Relaxed point defects in Cs8As21Sb3Mg32 (P4mm)

Each is one defect in a periodic cell, named by the atoms that it adds and removes. Nearby atoms may have rearranged, and its site needn't be the most stable one. Unless it was free, the lattice is the bulk crystal's, which may come from another functional.

One interstitial Sb atom (As21Cs8Mg32Sb4, charge +3), relaxed in r2SCAN:
65
Lattice="0 0 10.9324 12.7469 0 0 0 12.7469 0" pbc="T T T"
Sb 1.51 1.502 1.001
Sb 6.384 0.027 2.226
Sb 0.027 6.384 2.225
As 9.56 3.188 2.429
As 6.349 6.349 2.369
As 3.188 9.559 2.429
As 9.579 9.579 2.4
As 3.034 3.035 2.493
As 0.064 0.066 2.602
Mg 7.948 4.785 3.699
Mg 4.786 7.948 3.699
Mg 7.957 7.957 3.71
Mg 7.994 1.649 3.78
Mg 4.816 4.817 3.781
Mg 11.078 4.795 3.763
Mg 1.649 7.993 3.78
Mg 11.116 8.006 3.79
Mg 4.795 11.077 3.762
Mg 8.006 11.116 3.789
Mg 11.094 11.094 3.835
Mg 4.764 1.503 3.912
Mg 11.104 1.711 3.87
Mg 1.503 4.765 3.914
Mg 1.711 11.105 3.869
Mg 1.572 1.573 4.171
As 9.628 0.002 5.444
As 6.299 3.174 5.398
As 3.174 6.298 5.398
As 9.533 6.39 5.388
As 6.391 9.533 5.387
As 0.002 9.628 5.444
As 3.182 12.728 5.55
As 12.729 3.183 5.551
Mg 7.905 4.805 7.039
Mg 4.805 7.904 7.038
Mg 7.942 1.584 7.077
Mg 4.766 4.766 7.149
Mg 11.078 4.834 7.076
Mg 1.585 7.94 7.078
Mg 7.952 7.952 7.098
Mg 11.109 7.99 7.098
Mg 4.835 11.078 7.074
Mg 7.99 11.109 7.097
Mg 4.771 1.597 7.224
Mg 11.118 1.622 7.196
Mg 1.598 4.77 7.226
Mg 1.623 11.118 7.194
Mg 11.127 11.127 7.21
Mg 1.639 1.638 7.352
As 9.455 3.224 8.355
As 6.369 6.369 8.415
As 12.701 6.416 8.379
As 3.225 9.455 8.354
As 6.417 12.7 8.377
As 9.524 9.524 8.453
As 3.229 3.227 8.566
Sb 0.003 0.001 8.858
Cs 12.026 3.78 10.654
Cs 3.782 12.023 10.653
Cs 6.41 3.259 10.814
Cs 3.26 6.409 10.814
Cs 9.35 6.546 10.857
Cs 6.549 9.346 10.857
Cs 12.741 9.474 10.901
Cs 9.474 12.74 10.9

One interstitial Sb atom (As21Cs8Mg32Sb4, charge -1), relaxed in r2SCAN:
65
Lattice="0 0 10.9324 12.7469 0 0 0 12.7469 0" pbc="T T T"
Cs 12.737 3.221 0.104
Cs 6.384 3.332 0.114
Cs 3.234 6.365 0.055
Cs 9.52 6.379 0.06
Cs 6.374 9.41 0.114
Cs 0.01 9.524 0.105
Cs 3.126 0.025 0.194
Cs 9.623 12.737 0.194
Sb 6.372 0 2.396
Sb 0.006 6.375 2.362
As 0 0.004 2.468
As 6.38 6.371 2.461
As 3.204 3.172 2.599
As 9.549 3.169 2.604
As 3.207 9.58 2.591
As 9.554 9.576 2.597
Mg 1.552 1.578 3.869
Mg 11.191 1.569 3.87
Mg 1.638 4.738 3.935
Mg 11.116 4.74 3.936
Mg 4.798 4.817 3.869
Mg 7.951 4.813 3.868
Mg 4.8 7.93 3.858
Mg 7.959 7.926 3.864
Mg 1.643 8.01 3.936
Mg 11.115 8.006 3.934
Mg 1.556 11.172 3.86
Mg 11.197 11.17 3.871
Mg 4.73 1.637 4.043
Mg 8.014 1.638 4.047
Mg 4.736 11.105 4.036
Mg 8.014 11.099 4.04
As 2.923 0 5.578
As 6.374 0 5.624
As -0.001 3.204 5.574
As 6.368 3.454 5.582
As 3.174 6.371 5.564
As 9.575 6.37 5.566
As 6.38 9.294 5.568
As 0.002 9.536 5.57
As 9.828 12.734 5.59
Mg 1.585 1.623 7.249
Mg 4.734 1.653 7.154
Mg 8.012 1.651 7.164
Mg 1.594 4.786 7.241
Mg 11.148 4.784 7.235
Mg 1.593 7.947 7.234
Mg 11.151 7.948 7.24
Mg 1.592 11.112 7.248
Mg 4.738 11.09 7.161
Mg 8.018 11.093 7.158
Mg 11.161 1.62 7.258
Mg 4.789 4.827 7.267
Mg 7.949 4.827 7.271
Mg 4.795 7.917 7.26
Mg 7.951 7.913 7.261
Mg 11.164 11.106 7.252
As 3.19 3.214 8.557
As 9.549 3.215 8.559
As 12.742 6.364 8.562
As 3.193 9.517 8.551
As 9.55 9.514 8.556
As 6.367 6.373 8.673
Sb 6.377 0.006 8.795
Sb 0.007 12.734 8.88

One interstitial Sb atom (As21Cs8Mg32Sb4, charge -3), loosely relaxed in r2SCAN:
65
Lattice="0 0 10.9324 12.7469 0 0 0 12.7469 0" pbc="T T T"
Cs 6.444 3.398 1.41
Sb 0.024 6.4 2.112
As 0.02 0.012 2.337
Sb 6.395 0.025 2.279
As 3.183 9.585 2.346
As 9.591 9.583 2.354
As 3.231 3.207 2.519
As 9.553 3.203 2.557
As 6.385 6.428 2.597
Mg 1.59 1.606 3.671
Mg 11.191 1.593 3.684
Mg 1.626 4.776 3.722
Mg 11.157 4.784 3.731
Mg 1.63 8.026 3.715
Mg 4.766 8.028 3.719
Mg 7.998 8.03 3.725
Mg 11.141 8.019 3.718
Mg 4.753 11.122 3.728
Mg 8.025 11.12 3.738
Mg 1.6 11.175 3.673
Mg 11.181 11.171 3.676
Mg 4.754 1.623 3.965
Mg 8.017 1.62 4.001
Mg 4.776 4.823 4.005
Mg 7.99 4.825 4.024
As 0.001 3.198 5.274
As 0.007 9.575 5.349
As 6.376 9.561 5.304
As 6.371 3.19 5.447
As 3.12 6.437 5.397
As 9.631 6.443 5.402
As 3.154 12.709 5.41
As 9.619 12.688 5.408
Mg 1.537 1.621 6.954
Mg 11.17 1.617 6.968
Mg 1.525 4.806 7.016
Mg 11.187 4.804 7.027
Mg 4.769 7.97 7.028
Mg 7.963 7.971 7.036
Mg 4.787 11.036 7.026
Mg 7.96 11.048 7.035
Mg 1.632 11.094 7.041
Mg 11.115 11.082 7.043
Mg 1.579 7.962 7.075
Mg 11.158 7.965 7.078
Mg 4.807 1.6 7.454
Mg 7.878 1.615 7.532
Mg 4.851 4.632 7.551
Mg 7.823 4.609 7.585
As 2.833 3.193 8.396
As 9.858 3.188 8.41
As 12.734 6.4 8.376
As 6.359 6.625 8.428
As 3.164 9.514 8.382
As 9.573 9.51 8.392
As 6.364 12.372 8.421
Sb 12.734 12.678 8.588
Sb 6.291 3.021 9.278
Cs 3.396 0.275 10.793
Cs 9.387 0.259 10.827
Cs 0.012 3.206 10.799
Cs 3.457 6.135 10.831
Cs 6.386 9.534 10.808
Cs 0.014 9.56 10.804
Cs 9.332 6.173 10.855

One interstitial Sb atom (As21Cs8Mg32Sb4, charge +2, atomic moments summing to 0.4 μB), loosely relaxed in r2SCAN:
65
Lattice="0 0 10.9324 12.7469 0 0 0 12.7469 0" pbc="T T T"
Cs 12.641 9.537 0.001
Cs 9.538 12.642 0.001
Sb 12.74 6.39 2.215
Sb 6.39 12.739 2.215
As 3.231 3.23 2.397
As 6.396 6.395 2.413
As 9.575 9.575 2.439
As 12.745 12.744 2.4
As 9.515 3.184 2.534
As 3.184 9.515 2.534
Mg 1.555 1.554 3.718
Mg 4.782 1.567 3.787
Mg 7.984 1.602 3.842
Mg 11.156 1.57 3.753
Mg 1.568 4.782 3.786
Mg 4.844 4.843 3.75
Mg 7.955 4.812 3.772
Mg 11.105 4.774 3.809
Mg 1.603 7.984 3.842
Mg 4.812 7.954 3.772
Mg 7.982 7.982 3.751
Mg 11.117 8.016 3.808
Mg 4.775 11.104 3.81
Mg 8.017 11.116 3.808
Mg 1.571 11.155 3.754
Mg 11.164 11.163 3.762
As 9.546 6.389 5.448
As 6.389 9.546 5.448
As 3.18 0.055 5.453
As 0.056 3.179 5.453
As 6.272 3.182 5.454
As 3.183 6.271 5.454
As 12.738 9.574 5.478
As 9.575 12.737 5.478
Mg 7.938 1.546 7.132
Mg 1.598 1.597 7.108
Mg 11.119 1.618 7.119
Mg 4.846 4.845 7.123
Mg 7.938 4.81 7.092
Mg 11.107 4.811 7.116
Mg 1.547 7.937 7.133
Mg 4.81 7.938 7.092
Mg 7.971 7.97 7.127
Mg 1.619 11.118 7.12
Mg 4.812 11.106 7.117
Mg 4.82 1.512 7.151
Mg 1.512 4.819 7.15
Mg 11.132 7.972 7.151
Mg 7.973 11.132 7.151
Mg 11.126 11.125 7.159
As 9.477 3.199 8.359
As 3.2 9.476 8.361
As 3.242 3.242 8.473
As 6.387 6.386 8.466
As 12.698 6.366 8.476
As 9.542 9.542 8.482
As 6.367 12.697 8.477
Sb 0.038 0.038 8.765
Sb 2.415 2.414 10.888
Cs 6.547 3.226 10.862
Cs 11.838 3.436 10.876
Cs 3.226 6.545 10.862
Cs 9.409 6.547 10.895
Cs 6.545 9.411 10.894
Cs 3.433 11.838 10.877

One interstitial Mg atom (As21Cs8Mg33Sb3, charge +2), loosely relaxed in r2SCAN:
65
Lattice="0 0 10.9324 12.7469 0 0 0 12.7469 0" pbc="T T T"
Sb 12.721 6.411 2.184
Sb 6.42 12.713 2.18
As 9.568 3.193 2.444
As 6.424 6.419 2.396
As 3.198 9.565 2.445
As 12.72 12.716 2.403
As 9.572 9.566 2.463
As 3.193 3.189 2.73
Mg 1.492 1.492 3.725
Mg 4.871 1.506 3.742
Mg 11.136 1.573 3.737
Mg 7.997 4.804 3.741
Mg 1.513 4.865 3.75
Mg 4.895 4.893 3.709
Mg 4.808 7.994 3.741
Mg 1.579 11.134 3.738
Mg 8.024 1.62 3.79
Mg 11.11 4.764 3.786
Mg 1.624 8.021 3.79
Mg 7.987 7.983 3.771
Mg 11.118 8.01 3.817
Mg 4.771 11.106 3.786
Mg 8.017 11.114 3.817
Mg 11.155 11.149 3.769
As 3.19 0.046 5.47
As 9.561 0.009 5.466
As 0.046 3.185 5.47
Mg 3.217 3.199 5.469
As 6.32 3.186 5.467
As 3.191 6.32 5.467
As 9.559 6.361 5.459
As 0.013 9.557 5.466
As 6.366 9.556 5.459
Mg 11.089 1.616 7.135
Mg 7.971 7.966 7.116
Mg 1.621 11.085 7.135
Mg 11.097 11.092 7.101
Mg 1.511 1.509 7.187
Mg 4.884 1.475 7.219
Mg 7.975 1.566 7.184
Mg 7.983 4.793 7.151
Mg 11.117 4.797 7.178
Mg 1.48 4.878 7.213
Mg 4.89 4.89 7.197
Mg 1.573 7.971 7.184
Mg 4.799 7.981 7.151
Mg 11.136 7.962 7.151
Mg 4.802 11.115 7.178
Mg 7.967 11.13 7.15
As 3.201 3.197 8.209
As 9.531 3.196 8.474
As 6.412 6.408 8.5
As 12.697 6.399 8.524
As 3.202 9.528 8.474
As 9.534 9.529 8.455
As 6.406 12.69 8.527
Sb 12.704 12.698 8.723
Cs 12.579 3.191 10.926
Cs 6.522 3.257 10.889
Cs 9.488 6.442 10.881
Cs 3.259 6.517 10.889
Cs 6.447 9.483 10.882
Cs 12.673 9.55 10.929
Cs 3.194 12.576 10.926
Cs 9.554 12.669 10.929

One interstitial Mg atom (As21Cs8Mg33Sb3, charge +1, atomic moments summing to 0.2 μB), loosely relaxed in r2SCAN:
65
Lattice="0 0 10.9324 12.7469 0 0 0 12.7469 0" pbc="T T T"
Sb 12.714 6.418 2.184
Sb 6.424 12.709 2.182
As 9.567 3.192 2.443
As 6.416 6.412 2.404
As 3.197 9.564 2.444
As 12.727 12.723 2.413
As 9.573 9.568 2.455
As 3.194 3.19 2.685
Mg 4.866 1.51 3.734
Mg 11.14 1.579 3.74
Mg 7.992 4.798 3.742
Mg 1.515 4.861 3.739
Mg 4.885 4.883 3.735
Mg 4.803 7.989 3.743
Mg 1.584 11.137 3.741
Mg 1.503 1.501 3.756
Mg 8.025 1.617 3.817
Mg 11.106 4.768 3.811
Mg 1.621 8.021 3.817
Mg 7.986 7.981 3.786
Mg 11.116 8.014 3.817
Mg 4.774 11.102 3.811
Mg 8.019 11.112 3.817
Mg 11.158 11.153 3.789
As 3.211 0.035 5.469
As 9.568 0.004 5.466
As 0.038 3.205 5.469
Mg 3.217 3.203 5.47
As 6.325 3.17 5.467
As 3.175 6.323 5.467
As 9.549 6.369 5.457
As 6.374 9.545 5.457
As 0.009 9.565 5.466
Mg 11.093 1.621 7.132
Mg 7.979 4.789 7.149
Mg 4.794 7.976 7.149
Mg 7.97 7.965 7.101
Mg 1.626 11.089 7.132
Mg 11.099 11.095 7.084
Mg 1.522 1.519 7.158
Mg 4.879 1.477 7.231
Mg 7.975 1.566 7.154
Mg 11.117 4.801 7.15
Mg 1.483 4.873 7.227
Mg 4.881 4.879 7.176
Mg 1.572 7.971 7.154
Mg 11.134 7.965 7.15
Mg 4.806 11.113 7.15
Mg 7.97 11.129 7.15
As 3.2 3.195 8.257
As 9.531 3.197 8.473
As 6.406 6.402 8.494
As 12.692 6.404 8.524
As 3.202 9.528 8.474
As 9.534 9.529 8.461
As 6.41 12.686 8.525
Sb 12.711 12.704 8.717
Cs 12.588 3.192 10.928
Cs 6.511 3.253 10.889
Cs 9.491 6.438 10.88
Cs 3.255 6.506 10.889
Cs 6.442 9.486 10.88
Cs 12.677 9.551 10.926
Cs 3.195 12.584 10.927
Cs 9.556 12.673 10.926

As in place of one Cs atom (As22Cs7Mg32Sb3, charge +2), loosely relaxed in r2SCAN:
64
Lattice="0 0 10.9324 12.7469 0 0 0 12.7469 0" pbc="T T T"
As 3.9 11.58 1.363
Sb 0.011 6.429 2.154
Sb 6.16 12.597 2.188
As 0.009 0.012 2.408
As 3.197 3.222 2.424
As 9.527 3.18 2.362
As 6.367 6.428 2.397
As 9.534 9.611 2.403
As 3.286 9.658 2.589
Mg 11.157 1.612 3.682
Mg 1.549 1.653 3.682
Mg 4.778 4.823 3.694
Mg 7.958 4.805 3.686
Mg 11.117 4.763 3.737
Mg 8.007 7.953 3.72
Mg 11.13 11.205 3.696
Mg 1.625 4.782 3.752
Mg 11.109 8.026 3.762
Mg 4.613 1.693 3.902
Mg 8.043 1.718 3.856
Mg 4.922 7.948 3.894
Mg 1.519 7.979 3.871
Mg 7.986 11.038 3.882
Mg 1.52 11.302 3.886
Mg 4.783 11.121 4.211
As 9.487 0.012 5.375
As 6.359 3.157 5.39
As 12.739 3.213 5.382
As 9.568 6.379 5.385
As 3.188 6.478 5.399
As 0.035 9.594 5.443
As 3.198 0.009 5.549
As 6.398 9.55 5.549
Mg 11.109 1.663 7.038
Mg 7.962 1.603 7.143
Mg 1.612 1.681 7.115
Mg 1.582 4.826 7.081
Mg 4.778 4.813 7.06
Mg 7.984 4.777 7.069
Mg 11.163 4.785 7.102
Mg 7.998 7.933 7.114
Mg 11.171 7.947 7.126
Mg 11.116 11.136 7.078
Mg 4.798 1.599 7.241
Mg 1.598 7.968 7.198
Mg 4.785 7.977 7.205
Mg 1.656 11.128 7.223
Mg 7.97 11.172 7.197
Mg 4.786 11.181 7.431
As 9.547 3.215 8.402
As 3.198 3.282 8.382
As 6.391 6.334 8.402
As 12.74 6.361 8.438
As 9.577 9.531 8.418
As 6.44 0.039 8.54
Sb 12.716 0.047 8.629
As 3.191 9.509 8.57
Cs 9.565 0.162 10.849
Cs 6.176 3.178 10.822
Cs 9.571 6.214 10.797
Cs 3.259 6.34 10.822
Cs 6.643 9.334 10.784
Cs 0.305 3.083 10.889
Cs 12.745 9.68 10.899

As in place of one Cs atom (As22Cs7Mg32Sb3, charge -2), relaxed in r2SCAN:
64
Lattice="0 0 10.9324 12.7469 0 0 0 12.7469 0" pbc="T T T"
Cs 6.105 3.472 0.025
Cs 9.495 6.426 0.006
Cs 6.127 9.321 0.072
Sb 6.422 0.045 2.181
Sb 0.043 6.372 2.288
As 0.043 0.025 2.406
As 9.619 9.571 2.427
As 3.208 3.227 2.489
As 9.61 3.229 2.452
As 3.251 9.527 2.523
As 6.416 6.418 2.56
Mg 1.633 1.6 3.735
Mg 11.212 1.618 3.741
Mg 1.644 11.167 3.705
Mg 11.206 11.181 3.73
Mg 4.773 1.647 3.769
Mg 8.049 1.653 3.785
Mg 4.783 4.826 3.8
Mg 8.008 4.8 3.793
Mg 11.165 4.775 3.826
Mg 8.02 8.02 3.806
Mg 11.169 8.011 3.792
Mg 4.81 11.14 3.773
Mg 8.049 11.148 3.761
Mg 1.664 4.77 3.904
Mg 1.684 7.974 3.863
Mg 4.82 7.978 3.987
As 9.614 0.03 5.422
As 6.43 3.177 5.447
As 6.486 9.647 5.386
As 3.213 12.745 5.36
As 0.035 3.181 5.491
As 3.189 6.351 5.545
As 9.592 6.386 5.524
As 0.002 9.604 5.455
Mg 1.658 11.202 7.029
Mg 4.842 1.446 7.074
Mg 1.677 1.613 7.057
Mg 11.141 1.633 7.096
Mg 11.18 4.719 7.105
Mg 11.055 8.076 7.093
Mg 4.877 11.041 7.08
Mg 11.108 11.137 7.135
Mg 7.993 11.165 7.075
Mg 7.983 1.589 7.164
Mg 4.841 4.652 7.152
Mg 8 4.788 7.157
Mg 7.781 8.013 7.163
Mg 1.52 8.048 7.259
Mg 1.786 4.836 7.419
Mg 4.127 7.417 8.1
As 3.33 2.97 8.427
As 3.176 9.762 8.441
As 6.429 12.689 8.435
As 9.564 3.19 8.465
As 6.392 6.291 8.521
As 12.538 6.454 8.466
As 9.479 9.568 8.464
Sb 0.007 0.014 8.664
As 2.032 6.324 9.539
Cs 3.261 0.019 10.848
Cs 0.279 3.359 10.868
Cs 0.367 9.387 10.914
Cs 9.582 12.717 10.887

As in place of one Cs atom (As22Cs7Mg32Sb3, charge -4), loosely relaxed in r2SCAN:
64
Lattice="0 0 10.9324 12.7469 0 0 0 12.7469 0" pbc="T T T"
Cs 0.331 3.356 0.045
Cs 0.356 9.407 0.047
Cs 5.919 3.685 0.13
Cs 5.72 8.913 0.106
Sb 6.366 0.001 2.113
As 0.015 0.015 2.335
As 9.566 3.201 2.338
Sb 0.121 6.381 2.302
As 9.56 9.567 2.342
As 3.185 3.275 2.57
As 6.312 6.368 2.609
As 3.163 9.488 2.595
Mg 1.589 1.607 3.694
Mg 4.757 1.635 3.733
Mg 8.005 1.629 3.709
Mg 11.163 1.604 3.667
Mg 7.98 4.77 3.721
Mg 11.145 4.763 3.696
Mg 7.972 7.982 3.707
Mg 11.139 8.008 3.701
Mg 4.757 11.119 3.733
Mg 7.994 11.12 3.712
Mg 1.574 11.167 3.706
Mg 11.154 11.169 3.666
Mg 1.657 4.79 4.048
Mg 4.75 4.81 4.046
Mg 4.736 7.924 4.023
Mg 1.643 7.969 4.085
As 3.184 0.012 5.314
As 9.564 0.001 5.331
As 9.585 6.379 5.307
As 6.451 3.113 5.384
As 12.679 3.116 5.38
As 6.431 9.618 5.39
As 12.662 9.653 5.376
As 3.187 6.369 5.667
Mg 1.609 1.618 6.982
Mg 4.835 1.586 7.026
Mg 11.11 1.624 7.023
Mg 7.994 4.752 7.01
Mg 11.144 4.762 7.02
Mg 8.005 7.982 6.999
Mg 11.154 7.992 7.026
Mg 1.603 11.131 6.978
Mg 11.099 11.129 7.02
Mg 4.823 11.189 7.011
Mg 7.976 1.589 7.059
Mg 7.964 11.147 7.063
Mg 4.615 7.777 7.766
Mg 1.806 4.978 8.011
Mg 4.618 4.959 7.951
Mg 1.795 7.771 8.03
As 6.413 -0.001 8.358
As 9.55 3.171 8.362
As 6.73 6.374 8.443
As 9.546 9.569 8.36
As 3.219 9.893 8.447
As 3.215 2.829 8.502
As 12.393 6.37 8.516
Sb 12.712 -0.001 8.6
As 3.253 6.391 9.672
Cs 9.551 6.441 10.845
Cs 3.257 12.726 10.815
Cs 9.471 12.702 10.774

As in place of one Cs atom (As22Cs7Mg32Sb3, charge +1, atomic moments summing to 0.4 μB), loosely relaxed in r2SCAN:
64
Lattice="0 0 10.9324 12.7469 0 0 0 12.7469 0" pbc="T T T"
As 3.758 11.932 1.674
Sb 0.036 6.417 2.156
Sb 6.28 12.655 2.218
As 12.744 0.002 2.424
As 3.22 3.196 2.426
As 9.533 3.167 2.385
As 6.394 6.4 2.385
As 9.559 9.576 2.399
As 3.302 9.659 2.479
Mg 1.589 1.611 3.688
Mg 11.151 1.594 3.711
Mg 1.643 4.771 3.744
Mg 4.799 4.807 3.697
Mg 7.972 4.795 3.711
Mg 11.134 4.752 3.741
Mg 8.026 7.933 3.713
Mg 11.148 11.169 3.706
Mg 1.555 8.027 3.835
Mg 4.919 7.964 3.81
Mg 11.127 8.013 3.755
Mg 8.009 11.021 3.849
Mg 1.57 11.269 3.84
Mg 4.678 1.653 3.872
Mg 7.999 1.706 3.861
Mg 4.788 11.13 4.187
As 9.491 0.002 5.386
As 0 3.201 5.39
As 6.363 3.186 5.424
As 9.572 6.371 5.401
As 3.201 6.467 5.36
As 0.02 9.586 5.433
As 6.398 9.543 5.514
As 3.197 0.01 5.566
Mg 1.619 1.664 7.123
Mg 11.105 1.652 7.057
Mg 1.577 4.816 7.072
Mg 4.782 4.812 7.058
Mg 7.972 4.778 7.096
Mg 11.154 4.783 7.108
Mg 7.985 7.937 7.124
Mg 1.59 7.962 7.144
Mg 11.158 7.951 7.126
Mg 11.102 11.122 7.076
Mg 4.788 1.607 7.239
Mg 7.958 1.602 7.15
Mg 4.774 7.97 7.15
Mg 1.639 11.11 7.196
Mg 7.958 11.167 7.183
Mg 4.758 11.182 7.408
As 9.545 3.21 8.421
As 3.191 3.289 8.391
As 6.373 6.354 8.41
As 12.744 6.364 8.424
As 9.555 9.533 8.432
As 6.425 0.03 8.528
As 3.181 9.483 8.521
Sb 12.712 0.022 8.633
Cs 6.19 3.166 10.832
Cs 3.256 6.327 10.787
Cs 9.54 6.279 10.82
Cs 6.423 9.461 10.826
Cs 9.574 0.077 10.869
Cs 0.284 3.067 10.905
Cs 0.076 9.669 10.889

As in place of one Cs atom (As22Cs7Mg32Sb3, charge -1, atomic moments summing to 0.5 μB), loosely relaxed in r2SCAN:
64
Lattice="0 0 10.9324 12.7469 0 0 0 12.7469 0" pbc="T T T"
Cs 6.13 3.446 0.032
Cs 9.469 6.384 0.019
Cs 6.16 9.328 0.076
Sb 6.41 0.038 2.233
Sb 0.014 6.39 2.227
As 0.04 0.028 2.444
As 3.227 3.184 2.477
As 9.595 3.221 2.468
As 6.44 6.416 2.546
As 3.253 9.591 2.504
As 9.598 9.582 2.458
Mg 1.638 11.18 3.748
Mg 1.636 1.601 3.768
Mg 4.779 1.64 3.824
Mg 8.038 1.65 3.817
Mg 11.196 1.616 3.752
Mg 1.668 4.781 3.76
Mg 4.798 4.818 3.761
Mg 8.01 4.799 3.81
Mg 11.161 4.782 3.808
Mg 1.679 7.999 3.77
Mg 8.015 8.019 3.831
Mg 11.159 8.017 3.792
Mg 4.808 11.15 3.834
Mg 8.029 11.143 3.815
Mg 11.192 11.183 3.753
Mg 4.824 7.994 3.901
As 3.193 6.373 5.437
As 3.207 0.009 5.455
As 9.598 0.026 5.467
As 0.035 3.203 5.472
As 6.412 3.182 5.483
As 9.62 6.381 5.537
As 0.009 9.589 5.459
As 6.448 9.616 5.457
Mg 4.821 1.51 7.144
Mg 1.636 1.613 7.102
Mg 11.125 1.626 7.12
Mg 4.819 4.709 7.143
Mg 11.17 4.714 7.122
Mg 1.7 4.797 7.077
Mg 1.575 8.006 7.141
Mg 11.113 8.05 7.1
Mg 7.973 11.148 7.14
Mg 11.102 11.133 7.141
Mg 1.626 11.176 7.077
Mg 7.973 1.584 7.193
Mg 7.999 4.773 7.161
Mg 7.84 7.986 7.177
Mg 4.834 11.053 7.153
Mg 4.324 7.556 7.805
As 3.231 3.118 8.446
As 9.569 3.195 8.491
As 6.407 6.289 8.518
As 12.685 6.394 8.477
As 9.524 9.534 8.485
As 3.125 9.682 8.497
As 6.394 12.707 8.488
Sb 12.745 0.011 8.697
As 2.269 6.163 9.364
Cs 3.237 0.004 10.923
Cs 9.552 0.008 10.929
Cs 0.257 3.327 10.894
Cs 0.232 9.462 10.922

As in place of one Cs atom (As22Cs7Mg32Sb3, charge -3, atomic moments summing to 0.5 μB), loosely relaxed in r2SCAN:
64
Lattice="0 0 10.9324 12.7469 0 0 0 12.7469 0" pbc="T T T"
Cs 6.034 3.555 0.031
Cs 0.28 9.405 0
Cs 0.187 3.279 0.063
Cs 5.943 9.133 0.062
Sb 6.364 0.01 2.165
Sb 0.103 6.368 2.283
As 9.546 3.186 2.379
As 9.562 9.563 2.399
As 0 12.741 2.374
As 3.164 3.248 2.527
As 6.348 6.386 2.527
As 3.189 9.526 2.531
Mg 1.574 1.599 3.717
Mg 11.15 1.587 3.701
Mg 11.136 4.743 3.735
Mg 7.967 4.782 3.727
Mg 7.975 7.973 3.743
Mg 11.144 7.991 3.738
Mg 1.586 11.158 3.716
Mg 11.161 11.153 3.718
Mg 4.738 1.645 3.754
Mg 7.99 1.632 3.764
Mg 4.755 11.127 3.773
Mg 7.993 11.119 3.761
Mg 4.745 4.829 3.885
Mg 4.768 7.948 3.938
Mg 1.64 4.766 4.023
Mg 1.663 7.972 3.952
As 3.175 0.016 5.364
As 12.658 3.1 5.382
As 6.403 3.156 5.433
As 9.578 6.366 5.366
As 6.414 9.599 5.429
As 12.7 9.604 5.427
As 9.546 12.735 5.391
As 3.207 6.385 5.576
Mg 4.819 1.543 7.046
Mg 11.097 1.613 7.036
Mg 1.592 1.69 7.022
Mg 8.029 4.746 7.037
Mg 1.59 11.173 7.002
Mg 7.96 1.585 7.124
Mg 11.211 4.749 7.064
Mg 7.95 7.96 7.05
Mg 11.113 7.978 7.056
Mg 4.798 11.141 7.058
Mg 7.945 11.132 7.102
Mg 11.091 11.113 7.075
Mg 4.696 4.874 7.439
Mg 1.722 7.843 7.543
Mg 4.624 7.797 7.712
Mg 1.888 5.056 8.208
As 9.569 3.178 8.404
As 9.519 9.54 8.408
As 6.378 12.723 8.41
As 3.267 2.923 8.502
As 6.629 6.309 8.46
As 12.477 6.42 8.529
As 3.153 9.818 8.465
Sb 12.711 0.015 8.632
As 3.373 6.536 9.649
Cs 9.527 6.399 10.876
Cs 3.216 12.731 10.865
Cs 9.508 12.705 10.863

As in place of one Mg atom (As22Cs8Mg31Sb3, charge +3), relaxed in r2SCAN:
64
Lattice="0 0 10.9324 12.7469 0 0 0 12.7469 0" pbc="T T T"
Cs 6.479 3.278 0.016
Cs 12.649 3.253 0.023
Cs 3.279 6.478 0.014
Cs 12.734 9.523 0.006
Cs 3.251 12.65 0.025
Cs 9.524 12.733 0.009
Sb 6.381 0.009 2.286
Sb 0.008 6.379 2.284
As 3.222 3.221 2.374
As 12.741 12.741 2.377
As 9.562 3.194 2.503
As 6.393 6.393 2.458
As 3.194 9.562 2.504
As 9.559 9.561 2.461
Mg 1.604 1.605 3.564
Mg 11.16 1.564 3.721
Mg 4.799 4.799 3.723
Mg 1.563 11.161 3.72
Mg 11.158 11.158 3.719
Mg 4.752 1.678 3.774
Mg 1.678 4.753 3.772
Mg 7.943 4.798 3.802
Mg 11.034 4.841 3.772
Mg 4.798 7.942 3.802
Mg 7.972 7.973 3.796
Mg 11.108 8.027 3.842
Mg 4.842 11.034 3.772
Mg 8.027 11.109 3.845
Mg 8.005 1.633 3.862
Mg 1.632 8.005 3.86
As 9.576 0.011 5.47
As 3.117 0.087 5.453
As 0.086 3.118 5.452
As 6.351 3.173 5.477
As 3.173 6.351 5.476
As 9.554 6.373 5.511
As 0.012 9.577 5.469
As 6.373 9.554 5.512
As 1.615 1.616 6.933
Mg 4.767 4.767 7.018
Mg 11.109 11.108 7.006
Mg 4.858 1.522 7.116
Mg 11.015 1.684 7.06
Mg 1.523 4.859 7.114
Mg 1.685 11.016 7.06
Mg 7.944 1.584 7.197
Mg 7.934 4.762 7.165
Mg 1.584 7.945 7.195
Mg 4.762 7.932 7.165
Mg 7.952 7.951 7.19
Mg 11.158 7.97 7.185
Mg 7.971 11.158 7.187
Mg 11.087 4.833 7.26
Mg 4.835 11.085 7.262
As 3.023 3.023 8.335
As 9.524 3.187 8.506
As 6.301 6.301 8.479
As 12.739 6.371 8.52
As 3.186 9.524 8.505
As 9.588 9.588 8.492
As 6.371 12.739 8.522
Sb 0.131 0.132 8.567
Cs 9.472 6.431 10.927
Cs 6.428 9.472 10.928
